Relaxed structures from a DFT study of an O vacancy near the interface of SiO2 on the polar faces of 4H-SiC

They can include metastable forms and reference structures, such as a clean host or a free molecule. Learned potentials proposed many of the starting structures, and made any amorphous part.

A periodic cell (C91H8O62Si120, charge +1, net moment 1 μB), relaxed in r2SCAN:
281
Lattice="11.0972 0 0 -0.4268 11.089 0 -0.8096 0.6209 25.9901" pbc="T T T"
C 4.92 1.678 0.615
C 4.082 4.65 0.631
C 3.168 7.621 0.62
C 7.957 1.062 0.737
C 0.978 5.318 0.746
C 6.168 6.881 0.713
C 8.268 9.058 0.696
C 2.314 10.57 0.749
C 10.846 0.139 0.754
C 1.895 2.403 0.768
C 10.017 3.074 0.784
C 7.039 3.914 0.79
C 9.184 6.09 0.826
C 0.181 8.306 0.797
C 5.297 9.834 0.783
Si 2.758 5.866 1.22
Si 6.591 2.199 1.339
Si 3.629 2.915 1.277
Si 5.759 5.153 1.346
Si 4.878 8.1 1.337
Si 1.897 8.829 1.339
Si 7.026 10.344 1.282
Si 4.031 11.069 1.344
Si 1.461 0.679 1.377
Si 0.61 3.593 1.394
Si 8.741 4.338 1.403
Si -0.222 6.604 1.447
Si 7.859 7.349 1.361
Si 9.98 9.523 1.372
Si 9.629 1.386 1.499
C 6.594 2.165 3.23
C 3.623 2.906 3.189
C 5.743 5.13 3.229
C 2.751 5.859 3.155
C 7.881 7.337 3.241
C 4.879 8.084 3.219
C 1.908 8.816 3.228
C 7.034 10.327 3.196
C 4.036 11.055 3.23
C 1.471 0.68 3.257
C 9.604 1.403 3.331
C 0.623 3.622 3.269
C 8.741 4.371 3.271
C -0.219 6.588 3.296
C 10.002 9.537 3.254
Si 2.344 4.137 3.84
Si 4.454 6.356 3.843
Si 6.594 8.585 3.844
Si 6.171 0.444 3.863
Si 3.186 1.187 3.867
Si 0.214 1.907 3.925
Si 8.3 2.645 3.894
Si 5.316 3.399 3.859
Si 10.45 4.857 3.902
Si 7.45 5.612 3.874
Si 1.499 7.087 3.867
Si 9.586 7.821 3.896
Si 3.61 9.322 3.863
Si 0.622 10.039 3.879
Si 8.729 10.765 3.901
C 2.349 4.133 5.747
C 4.461 6.353 5.742
C 6.595 8.575 5.743
C 6.174 0.427 5.757
C 3.189 1.178 5.767
C 0.207 1.905 5.799
C 8.302 2.641 5.775
C 5.321 3.389 5.756
C 10.45 4.859 5.779
C 7.453 5.607 5.76
C 1.498 7.084 5.758
C 9.591 7.818 5.777
C 3.613 9.313 5.76
C 0.626 10.038 5.775
C 8.73 10.764 5.782
Si 1.487 0.675 6.41
Si 9.585 1.403 6.393
Si 6.593 2.145 6.387
Si 3.62 2.899 6.396
Si 0.646 3.636 6.391
Si 8.735 4.369 6.384
Si 5.739 5.12 6.373
Si 2.768 5.853 6.394
Si -0.211 6.588 6.382
Si 7.872 7.338 6.375
Si 4.891 8.077 6.38
Si 1.913 8.808 6.396
Si 10.017 9.541 6.406
Si 7.02 10.287 6.402
Si 4.043 11.033 6.397
C 1.487 0.674 8.299
C 9.585 1.397 8.266
C 6.591 2.132 8.27
C 3.623 2.889 8.294
C 0.652 3.633 8.268
C 8.739 4.363 8.261
C 5.737 5.118 8.256
C 2.768 5.848 8.291
C -0.206 6.588 8.258
C 7.87 7.339 8.252
C 4.896 8.071 8.276
C 1.915 8.804 8.287
C 10.02 9.542 8.292
C 7.023 10.286 8.296
C 4.043 11.024 8.295
Si 9.17 6.12 8.841
Si 7.883 0.923 8.926
Si 4.894 1.653 8.946
Si 1.918 2.404 8.931
Si 10.047 3.111 8.859
Si 7.001 3.863 8.852
Si 4.045 4.613 8.925
Si 1.061 5.352 8.919
Si 6.173 6.837 8.903
Si 3.198 7.574 8.924
Si 0.207 8.307 8.912
Si 8.305 9.052 8.916
Si 5.318 9.788 8.933
Si 2.34 10.527 8.925
Si -0.655 11.271 8.918
C 10.058 3.097 10.72
C 6.993 3.849 10.706
C 9.171 6.121 10.692
C 7.889 0.923 10.84
C 1.919 2.408 10.837
C 4.052 4.608 10.832
C 1.062 5.345 10.829
C 6.176 6.83 10.806
C 3.205 7.574 10.83
C 0.204 8.297 10.806
C 8.306 9.047 10.813
C 5.32 9.782 10.842
C 2.336 10.524 10.817
C -0.658 11.276 10.813
C 4.894 1.644 10.876
Si 8.741 4.356 11.118
Si 1.482 0.675 11.422
Si 5.781 5.092 11.41
Si -0.247 6.562 11.41
Si 7.892 7.301 11.408
Si 1.908 8.799 11.435
Si 10.024 9.544 11.412
Si 9.598 1.428 11.462
Si 6.616 2.162 11.466
Si 3.619 2.894 11.495
Si 0.612 3.62 11.456
Si 2.78 5.849 11.451
Si 4.911 8.059 11.484
Si 7.031 10.279 11.455
Si 4.03 10.992 11.493
C 8.749 4.336 12.844
C 1.488 0.671 13.285
C 5.828 5.076 13.302
C 2.805 5.859 13.348
C -0.273 6.53 13.319
C 7.913 7.27 13.312
C 1.889 8.786 13.317
C 10.027 9.557 13.286
C 7.032 10.276 13.348
C 9.598 1.453 13.445
C 6.63 2.169 13.41
C 3.606 2.904 13.448
C 0.58 3.618 13.409
C 4.931 8.046 13.441
C 4.025 10.966 13.422
Si 7.651 5.436 13.821
Si 8.368 2.874 13.898
Si 10.213 4.787 13.862
Si 1.438 7.057 13.906
Si 9.61 7.813 13.87
Si 0.63 10.037 13.903
Si 8.741 10.781 13.94
Si 6.174 0.417 13.975
Si 3.176 1.14 13.972
Si 0.239 1.87 14.006
Si 5.357 3.405 13.982
Si 2.284 4.179 13.975
Si 4.566 6.289 13.955
Si 6.674 8.525 13.989
Si 3.562 9.195 14.069
C 8.738 4.4 15.166
H 1.296 7.107 15.358
O 9.555 7.956 15.508
O 6.035 0.396 15.596
O 2.974 1.031 15.613
O 5.489 3.607 15.628
O 2.111 4.453 15.581
O 4.78 6.142 15.605
O 7.004 8.575 15.63
O 0.692 10.201 15.556
O 8.749 10.539 15.579
O 0.435 1.647 15.68
O 3.322 8.869 15.695
Si 8.506 9.029 16.14
Si 1.551 0.537 16.231
H 8.724 4.438 16.251
Si 5.181 4.889 16.568
Si 2.398 5.048 17.038
Si 6.208 0.741 17.141
H 10.392 1.573 17.065
O 2.394 6.666 17.185
Si 3.041 8.179 17.152
O 7.444 1.794 17.253
O 3.878 4.562 17.489
O 6.308 5.222 17.696
O 8.782 9.004 17.717
O 4.905 1.5 17.76
O 1.238 11.49 17.845
O 9.991 1.375 17.929
O 4.488 8.163 17.884
O 6.039 10.408 17.902
O 1.358 4.222 17.996
O 2.016 9.04 18.079
Si 8.614 2.079 18.318
O 8.91 3.699 18.497
O 9.043 6.505 18.634
Si 5.571 9.054 18.677
Si 8.42 8.007 18.92
Si 1.472 10.295 18.947
O 6.807 8.049 19.025
Si 4.607 2.212 19.182
Si 6.018 4.994 19.311
Si 8.861 5.069 19.335
O 3.044 2.612 19.359
Si 1.75 3.53 19.404
O 5.551 3.466 19.504
O 8.06 1.427 19.697
O 0.071 10.034 19.718
H 5.059 5.935 19.878
O 0.516 2.685 20.111
O 7.453 5.128 20.112
O 4.928 9.536 20.075
O 2.534 10.622 20.147
O 4.993 1.127 20.296
O 9.094 8.533 20.283
O 1.912 4.877 20.35
O 10.201 4.866 20.409
Si 4.063 10.742 20.704
Si 10.054 9.714 20.84
Si 8.502 1.111 21.207
Si -0.505 3.306 21.199
Si 0.672 5.388 21.213
O 9.139 10.987 21.244
O 0.773 6.918 21.521
O 9.343 2.472 21.628
O 7.23 0.935 22.17
O -0.35 9.154 22.202
O 0.32 4.202 22.295
O 4.413 10.724 22.286
Si 0.114 7.737 22.791
Si 5.519 11.602 23.105
O 9.955 6.792 23.208
O 5.186 1.758 23.79
O 1.243 7.803 23.927
O 8.846 4.479 24.094
O 3.73 3.813 24.169
O 2.609 1.534 24.328
O 9.775 2.071 24.283
O 3.977 8.207 24.266
O 6.668 8.309 24.271
O 2.309 10.058 24.318
O 8.651 10.452 24.309
O 6.095 10.736 24.328
O -0.028 11.242 24.33
O 5.111 5.974 24.367
Si 9.582 5.891 24.508
Si 3.978 2.313 24.713
Si 3.619 5.312 24.74
Si 5.349 7.523 24.838
Si 2.463 8.515 24.757
Si 7.269 9.744 24.839
Si 1.477 11.294 24.901
Si 9.614 11.663 24.884
Si 8.805 3.142 25.051
O 7.463 2.148 25.322
O -0.086 5.716 25.294
O 8.525 6.775 25.36
H 1.021 3.04 25.662
H 6.256 4.55 25.685
H -0.658 8.879 25.691
H 4.456 10.457 25.682

A periodic cell (C91H8O62Si120, charge -1, net moment 1 μB), relaxed in r2SCAN:
281
Lattice="11.0972 0 0 -0.4268 11.089 0 -0.8096 0.6209 25.9901" pbc="T T T"
C 4.915 1.648 0.621
C 4.04 4.616 0.581
C 3.171 7.606 0.637
C 7.95 1.037 0.735
C 0.968 5.293 0.727
C 6.148 6.841 0.674
C 8.26 9.027 0.69
C 2.31 10.551 0.749
C 10.841 0.107 0.76
C 1.884 2.376 0.764
C 10.007 3.046 0.784
C 7.022 3.889 0.755
C 9.181 6.064 0.792
C 0.178 8.284 0.795
C 5.293 9.81 0.777
Si 3.627 2.915 1.245
Si 2.76 5.831 1.18
Si 6.576 2.179 1.321
Si 5.701 5.107 1.272
Si 7.837 7.31 1.323
Si 4.874 8.07 1.315
Si 1.898 8.807 1.33
Si 7.02 10.318 1.263
Si 4.026 11.05 1.333
Si 1.456 0.656 1.367
Si 0.602 3.572 1.377
Si 8.724 4.315 1.367
Si -0.229 6.578 1.42
Si 9.972 9.492 1.362
Si 9.624 1.36 1.489
C 2.736 5.839 3.145
C 6.584 2.148 3.221
C 3.606 2.881 3.184
C 8.727 4.353 3.25
C 5.727 5.109 3.196
C 7.869 7.312 3.218
C 4.875 8.063 3.209
C 1.898 8.798 3.227
C 7.026 10.306 3.187
C 4.027 11.033 3.228
C 1.461 0.659 3.256
C 9.595 1.383 3.327
C 0.612 3.602 3.262
C -0.228 6.566 3.28
C 9.992 9.514 3.251
Si 6.162 0.426 3.846
Si 5.299 3.384 3.832
Si 2.336 4.118 3.823
Si 7.427 5.59 3.842
Si 4.444 6.331 3.816
Si 1.491 7.065 3.848
Si 6.585 8.562 3.823
Si 3.603 9.301 3.848
Si 3.177 1.171 3.854
Si 0.205 1.889 3.912
Si 8.288 2.629 3.874
Si 10.437 4.838 3.879
Si 9.573 7.796 3.873
Si 0.613 10.019 3.868
Si 8.719 10.745 3.887
C 6.165 0.413 5.748
C 5.31 3.375 5.743
C 2.338 4.119 5.74
C 7.441 5.591 5.743
C 4.45 6.338 5.73
C 1.487 7.07 5.75
C 6.587 8.559 5.731
C 3.179 1.161 5.763
C 0.197 1.891 5.793
C 8.292 2.628 5.764
C 10.438 4.844 5.766
C 9.58 7.802 5.764
C 3.604 9.298 5.753
C 0.616 10.023 5.771
C 8.72 10.75 5.775
Si 1.478 0.661 6.399
Si 9.575 1.391 6.379
Si 6.581 2.134 6.371
Si 3.609 2.885 6.381
Si 0.636 3.623 6.377
Si 8.724 4.357 6.366
Si 5.727 5.106 6.354
Si 2.759 5.839 6.378
Si -0.221 6.574 6.366
Si 7.861 7.322 6.356
Si 4.881 8.061 6.363
Si 1.904 8.794 6.383
Si 10.007 9.526 6.391
Si 7.011 10.273 6.387
Si 4.033 11.019 6.384
C 5.726 5.109 8.245
C -0.215 6.579 8.248
C 7.861 7.33 8.239
C 1.477 0.667 8.295
C 9.575 1.389 8.258
C 6.581 2.124 8.261
C 3.613 2.882 8.287
C 0.641 3.625 8.261
C 8.73 4.354 8.25
C 2.758 5.84 8.283
C 4.886 8.062 8.266
C 1.906 8.796 8.28
C 10.01 9.532 8.282
C 7.013 10.277 8.286
C 4.035 11.017 8.288
Si 6.992 3.856 8.838
Si 9.161 6.111 8.828
Si 7.873 0.915 8.915
Si 4.882 1.649 8.938
Si 1.909 2.399 8.924
Si 10.037 3.104 8.852
Si 4.033 4.606 8.917
Si 1.052 5.344 8.91
Si 6.163 6.829 8.888
Si 3.188 7.565 8.916
Si 0.197 8.299 8.901
Si 8.296 9.044 8.903
Si 5.308 9.782 8.922
Si 2.332 10.521 8.917
Si -0.666 11.264 8.908
C 10.051 3.093 10.717
C 6.986 3.847 10.693
C 9.162 6.118 10.681
C 7.879 0.921 10.83
C 1.909 2.408 10.835
C 4.039 4.608 10.828
C 1.052 5.342 10.825
C 6.167 6.829 10.79
C 3.194 7.568 10.826
C 0.195 8.295 10.797
C 8.297 9.044 10.802
C 5.311 9.783 10.831
C 2.33 10.523 10.81
C -0.667 11.273 10.804
C 4.882 1.649 10.873
Si 8.733 4.353 11.111
Si 1.474 0.674 11.416
Si 5.772 5.092 11.396
Si -0.256 6.56 11.404
Si 7.883 7.298 11.395
Si 1.899 8.799 11.428
Si 10.015 9.541 11.404
Si 7.022 10.278 11.447
Si 9.588 1.424 11.459
Si 6.607 2.163 11.457
Si 3.603 2.9 11.504
Si 0.605 3.62 11.461
Si 2.766 5.844 11.459
Si 4.902 8.06 11.47
Si 4.025 10.997 11.488
C 8.741 4.338 12.836
C 1.48 0.676 13.274
C 5.818 5.08 13.278
C -0.283 6.534 13.309
C 7.903 7.27 13.294
C 1.882 8.797 13.306
C 10.02 9.557 13.277
C 7.025 10.278 13.337
C 9.587 1.451 13.443
C 6.622 2.177 13.394
C 0.568 3.625 13.417
C 2.788 5.86 13.365
C 4.921 8.056 13.416
C 4.026 10.981 13.416
C 3.587 2.92 13.47
Si 7.639 5.437 13.81
Si 8.359 2.878 13.895
Si 10.199 4.792 13.863
Si 4.559 6.3 13.934
Si 1.424 7.072 13.907
Si 9.598 7.814 13.861
Si 0.621 10.045 13.899
Si 8.733 10.775 13.945
Si 6.178 0.427 13.979
Si 3.167 1.147 13.974
Si 0.23 1.874 14.003
Si 5.351 3.414 13.975
Si 2.252 4.196 14.047
Si 6.664 8.526 13.975
Si 3.56 9.216 14.051
C 8.723 4.407 15.162
H 1.264 7.145 15.354
O 9.538 7.943 15.493
O 0.673 10.215 15.546
O 6.1 0.43 15.597
O 2.961 1.026 15.605
O 5.517 3.633 15.607
O 4.805 6.173 15.563
O 6.988 8.563 15.609
O 8.737 10.514 15.578
O 0.436 1.663 15.664
O 2.005 4.489 15.659
O 3.336 8.947 15.672
Si 8.486 9.003 16.149
Si 1.535 0.547 16.238
H 8.704 4.447 16.249
Si 5.196 4.924 16.536
H 10.409 1.771 17.104
Si 2.4 5.139 17.101
O 2.449 6.758 17.101
Si 3.079 8.256 17.138
Si 6.239 0.751 17.163
O 7.464 1.783 17.358
O 3.885 4.585 17.415
O 4.891 1.47 17.714
O 6.291 5.294 17.661
O 8.75 8.947 17.715
O 4.532 8.2 17.831
O 1.226 11.505 17.836
O 6.075 10.411 17.896
O 10.03 1.521 17.957
O 2.079 9.111 18.083
O 1.483 4.569 18.295
Si 8.632 2.149 18.422
O 8.753 3.772 18.549
O 8.958 6.483 18.739
Si 5.576 9.079 18.685
Si 8.392 7.989 18.966
Si 1.48 10.338 18.964
Si 4.551 2.228 19.113
O 6.777 8.068 19.07
O 2.985 2.587 19.217
Si 5.904 5.045 19.262
O 5.485 3.495 19.389
Si 8.735 5.07 19.527
Si 1.892 3.705 19.631
H 4.864 5.951 19.735
O 0.065 10.041 19.673
O 8.206 1.437 19.811
O 4.872 9.572 20.041
O 0.541 2.999 20.179
O 7.246 5.212 20.154
O 2.519 10.686 20.177
O 4.987 1.179 20.251
O 9.041 8.615 20.288
O 9.836 4.874 20.681
Si 4.068 10.804 20.697
O 2.488 4.649 20.806
Si -0.988 9.687 20.854
Si 8.71 1.183 21.325
Si -0.441 3.618 21.329
O 9.277 10.979 21.375
O 9.581 2.486 21.742
O 1.187 6.642 21.821
O -0.187 8.955 22.053
O 7.371 0.995 22.245
Si 1.875 5.188 22.266
O 4.507 10.787 22.254
O 0.519 4.194 22.509
Si 0.247 7.564 22.751
Si 6.042 0.553 23.104
O 9.991 6.742 23.167
O 5.232 1.752 23.814
O 8.829 4.451 24.097
O 1.116 7.867 24.083
O 3.779 3.792 24.202
O 4.997 5.993 24.232
O 2.636 1.514 24.331
O 9.771 2.035 24.319
O 3.984 8.291 24.252
O 6.661 8.271 24.266
O 2.327 10.044 24.333
O 8.674 10.396 24.324
O 6.127 10.719 24.321
O -0.018 11.222 24.332
Si 3.405 5.365 24.446
Si 9.603 5.863 24.458
Si 4.003 2.306 24.714
Si 5.302 7.49 24.78
Si 2.451 8.482 24.768
Si 7.274 9.699 24.824
Si 1.492 11.276 24.891
Si 9.622 11.625 24.885
Si 8.799 3.119 25.047
O 7.457 2.125 25.327
O -0.091 5.635 25.287
O 8.566 6.767 25.332
H 6.215 4.517 25.647
H 1.006 3.014 25.657
H -0.648 8.856 25.69
H 4.449 10.433 25.674

A periodic cell (C91H8O62Si120, charge +1, net moment 1 μB), relaxed in r2SCAN:
281
Lattice="11.0972 0 0 -0.4268 11.089 0 -0.8096 0.6209 25.9901" pbc="T T T"
C 3.989 4.641 0.447
C 4.895 1.648 0.598
C 3.144 7.631 0.635
C 10.814 0.103 0.745
C 7.928 1.04 0.711
C 1.843 2.376 0.732
C 6.991 3.889 0.732
C 0.935 5.296 0.706
C 6.12 6.85 0.654
C 8.241 9.019 0.68
C 2.284 10.561 0.735
C 9.979 3.046 0.763
C 9.156 6.061 0.77
C 0.155 8.289 0.786
C 5.271 9.816 0.758
Si 3.582 2.908 1.189
Si 5.68 5.122 1.233
Si 2.716 5.857 1.157
Si 7 10.319 1.245
Si 6.556 2.177 1.312
Si 7.815 7.315 1.316
Si 4.851 8.084 1.313
Si 1.866 8.824 1.332
Si 4.001 11.051 1.325
Si 1.422 0.657 1.357
Si 0.567 3.575 1.365
Si 8.698 4.314 1.353
Si -0.259 6.589 1.411
Si 9.947 9.495 1.359
Si 9.599 1.361 1.476
C 3.589 2.899 3.132
C 2.72 5.843 3.111
C 1.44 0.666 3.24
C 6.566 2.15 3.204
C 0.59 3.606 3.244
C 8.705 4.355 3.231
C 5.693 5.107 3.154
C 7.848 7.312 3.204
C 4.857 8.07 3.197
C 1.878 8.807 3.219
C 9.973 9.518 3.242
C 7.009 10.31 3.17
C 4.009 11.039 3.212
C 9.575 1.386 3.312
C -0.248 6.569 3.265
Si 6.144 0.43 3.837
Si 3.158 1.18 3.832
Si 5.278 3.387 3.813
Si 2.313 4.125 3.802
Si 7.404 5.591 3.824
Si 4.422 6.339 3.801
Si 1.47 7.074 3.836
Si 6.567 8.57 3.816
Si 3.583 9.31 3.844
Si 0.183 1.894 3.904
Si 8.269 2.633 3.865
Si 10.415 4.843 3.87
Si 9.553 7.802 3.869
Si 0.592 10.027 3.866
Si 8.699 10.751 3.881
C 6.151 0.417 5.735
C 3.165 1.173 5.741
C 5.292 3.38 5.721
C 2.324 4.124 5.718
C 7.42 5.594 5.723
C 4.435 6.342 5.71
C 1.474 7.073 5.733
C 6.573 8.564 5.718
C 3.59 9.304 5.742
C 0.182 1.897 5.781
C 8.277 2.631 5.75
C 10.422 4.849 5.752
C 9.565 7.805 5.753
C 0.603 10.03 5.762
C 8.706 10.754 5.765
Si 5.712 5.108 6.346
Si 7.847 7.324 6.349
Si 1.466 0.668 6.393
Si 9.561 1.396 6.375
Si 6.567 2.137 6.363
Si 3.595 2.891 6.373
Si 0.622 3.628 6.37
Si 8.709 4.36 6.358
Si 2.746 5.842 6.37
Si -0.233 6.577 6.361
Si 4.868 8.065 6.358
Si 1.892 8.798 6.379
Si 9.994 9.53 6.388
Si 6.998 10.277 6.383
Si 4.02 11.026 6.377
C 6.569 2.129 8.249
C 8.719 4.36 8.238
C 5.714 5.114 8.233
C -0.223 6.584 8.239
C 7.85 7.334 8.227
C 1.469 0.674 8.285
C 9.565 1.395 8.25
C 3.601 2.888 8.276
C 0.633 3.632 8.252
C 2.748 5.845 8.271
C 4.875 8.067 8.256
C 1.897 8.8 8.272
C 10 9.538 8.274
C 7.002 10.282 8.277
C 4.023 11.024 8.277
Si 6.983 3.859 8.833
Si 9.153 6.116 8.824
Si 7.864 0.919 8.913
Si 4.873 1.653 8.937
Si 1.901 2.403 8.925
Si 10.03 3.109 8.851
Si 4.024 4.61 8.916
Si 1.045 5.348 8.911
Si 6.155 6.832 8.884
Si 3.18 7.567 8.916
Si 0.19 8.303 8.9
Si 8.287 9.047 8.9
Si 5.299 9.786 8.919
Si 2.324 10.524 8.915
Si -0.672 11.268 8.907
C 10.049 3.099 10.715
C 6.98 3.853 10.685
C 9.158 6.124 10.673
C 7.874 0.927 10.823
C 1.903 2.415 10.832
C 4.033 4.614 10.824
C 1.049 5.347 10.823
C 6.161 6.834 10.781
C 3.188 7.57 10.825
C 0.19 8.3 10.791
C 8.291 9.049 10.795
C 5.305 9.788 10.824
C 2.324 10.528 10.805
C -0.672 11.279 10.799
C 4.875 1.656 10.867
Si 8.724 4.363 11.11
Si 1.468 0.681 11.42
Si 5.765 5.099 11.395
Si -0.262 6.567 11.407
Si 7.875 7.306 11.395
Si 1.892 8.805 11.431
Si 10.009 9.549 11.405
Si 7.016 10.285 11.448
Si 9.582 1.431 11.463
Si 6.601 2.17 11.457
Si 3.596 2.909 11.513
Si 0.601 3.63 11.474
Si 2.76 5.848 11.472
Si 4.897 8.066 11.473
Si 4.019 11.004 11.49
C 8.746 4.34 12.833
C 1.481 0.682 13.274
C 5.819 5.083 13.272
C -0.282 6.538 13.307
C 7.903 7.274 13.29
C 1.882 8.8 13.306
C 10.02 9.563 13.273
C 7.025 10.283 13.335
C 9.588 1.456 13.44
C 6.623 2.181 13.385
C 0.572 3.633 13.431
C 2.787 5.862 13.383
C 4.924 8.059 13.413
C 4.028 10.985 13.413
C 3.587 2.927 13.477
Si 7.637 5.443 13.81
Si 8.357 2.884 13.896
Si 10.196 4.8 13.87
Si 4.564 6.304 13.943
Si 1.422 7.079 13.92
Si 9.598 7.82 13.86
Si 0.621 10.052 13.904
Si 8.733 10.781 13.947
Si 6.179 0.436 13.983
Si 3.169 1.153 13.978
Si 0.23 1.878 14.013
Si 5.355 3.418 13.978
Si 6.667 8.532 13.981
Si 2.252 4.203 14.088
Si 3.562 9.221 14.05
C 8.716 4.414 15.161
H 1.258 7.149 15.367
O 9.544 7.948 15.488
O 0.678 10.221 15.548
O 6.11 0.457 15.599
O 2.969 1.03 15.606
O 5.544 3.634 15.603
O 4.834 6.172 15.566
O 7 8.569 15.61
O 8.743 10.522 15.577
O 0.444 1.666 15.669
O 2.014 4.481 15.713
O 3.343 8.95 15.665
Si 1.546 0.551 16.244
H 8.693 4.455 16.247
Si 8.499 9.011 16.153
Si 5.237 4.925 16.54
H 10.443 1.773 17.128
O 2.483 6.758 17.103
Si 3.112 8.256 17.134
Si 6.275 0.759 17.169
Si 2.448 5.141 17.151
O 7.501 1.794 17.364
O 3.936 4.578 17.428
O 4.929 1.467 17.749
O 6.342 5.29 17.657
O 8.79 8.953 17.714
O 1.68 0.427 17.841
O 4.58 8.194 17.794
O 6.125 10.409 17.878
O 10.069 1.529 17.986
O 2.123 9.117 18.084
Si 8.665 2.158 18.433
O 1.606 4.633 18.439
O 8.806 3.779 18.576
Si 5.624 9.068 18.652
O 9.031 6.493 18.756
Si 8.437 7.993 18.965
Si 1.52 10.343 18.959
O 6.821 8.056 19.051
Si 4.635 2.227 19.157
O 3.08 2.625 19.325
Si 5.969 5.044 19.262
O 5.587 3.484 19.409
Si 8.794 5.085 19.544
H 4.908 5.929 19.733
O 0.111 10.038 19.68
O 8.233 1.445 19.823
Si 1.999 3.736 19.755
O 4.902 9.551 20.002
O 7.303 5.241 20.163
O 2.562 10.698 20.168
O 5.062 1.162 20.287
O 0.637 3.032 20.279
O 9.072 8.63 20.294
O 9.892 4.887 20.714
Si 4.114 10.778 20.673
Si -0.952 9.698 20.849
O 2.578 4.618 21.024
Si 8.745 1.182 21.327
Si -0.411 3.627 21.373
O 9.326 10.992 21.387
O 9.611 2.492 21.758
O 1.244 6.649 21.922
O -0.152 8.965 22.061
O 4.554 10.703 22.232
O 7.411 0.967 22.257
Si 1.845 5.194 22.381
O 0.517 4.21 22.609
Si 0.245 7.588 22.781
Si 5.646 11.576 23.07
O 9.988 6.756 23.162
O 5.226 1.642 23.806
O 3.918 3.709 24.117
O 8.809 4.452 24.08
O 1.103 7.866 24.139
O 4.951 5.988 24.214
O 3.885 8.195 24.247
O 2.596 1.552 24.326
O 9.734 2.019 24.309
O 6.623 8.242 24.252
O 2.332 10.099 24.309
O 8.677 10.353 24.32
O 6.135 10.682 24.319
O -0.041 11.224 24.315
Si 3.483 5.213 24.423
Si 9.58 5.863 24.436
Si 4.027 2.228 24.691
Si 5.261 7.492 24.769
Si 2.407 8.564 24.785
Si 7.273 9.663 24.814
Si 1.459 11.308 24.878
Si 9.594 11.609 24.868
Si 8.771 3.115 25.025
O 7.418 2.135 25.31
O -0.112 5.645 25.274
O 8.549 6.772 25.319
H 0.942 3.005 25.627
H 6.206 4.491 25.626
H -0.671 8.866 25.681
H 4.437 10.442 25.654
